Relaxed structures from a DFT study of gaseous RuCl2(CO)3; name: tricarbonyldichlororuthenium

They can include metastable forms and fragments. An ion may have rearranged or come apart. Learned potentials proposed many of the starting structures.

The neutral form of RuCl2(CO)3 (3 C, 2 Cl, 3 O and 1 Ru atoms, singlet), relaxed in ωB97X-D3(BJ):
9
pbc="F F F"
Ru -0.496 -0.222 -0.191
Cl -0.696 -1.447 -2.141
Cl -1.713 -1.821 0.952
C 1.183 -0.749 0.302
O 2.21 -1.122 0.6
C 0.245 1.159 -1.313
O 0.678 1.947 -1.994
C -0.653 0.831 1.415
O -0.758 1.424 2.37

The cation of RuCl2(CO)3 (3 C, 2 Cl, 3 O and 1 Ru atoms, charge +1, doublet), relaxed in ωB97X-D3(BJ):
9
pbc="F F F"
Ru -0.338 0.289 -0.092
Cl -1.332 0.203 1.912
Cl 0.279 0.779 -2.186
C -1.631 -1.151 -0.803
O -2.333 -1.927 -1.189
C 0.873 1.756 0.591
O 1.55 2.558 0.969
C 1.045 -0.901 0.283
O 1.887 -1.606 0.514

The anion of RuCl2(CO)3 (3 C, 2 Cl, 3 O and 1 Ru atoms, charge -1, doublet), relaxed in ωB97X-D3(BJ):
9
pbc="F F F"
Ru 0.544 -0.042 -0.002
Cl 2.112 1.232 -1.328
Cl 1.871 -2.043 -0.275
C -0.34 -0.962 1.36
O -0.9 -1.537 2.179
C -0.147 1.606 0.542
O -0.586 2.618 0.852
C -0.806 -0.371 -1.347
O -1.748 -0.502 -1.981
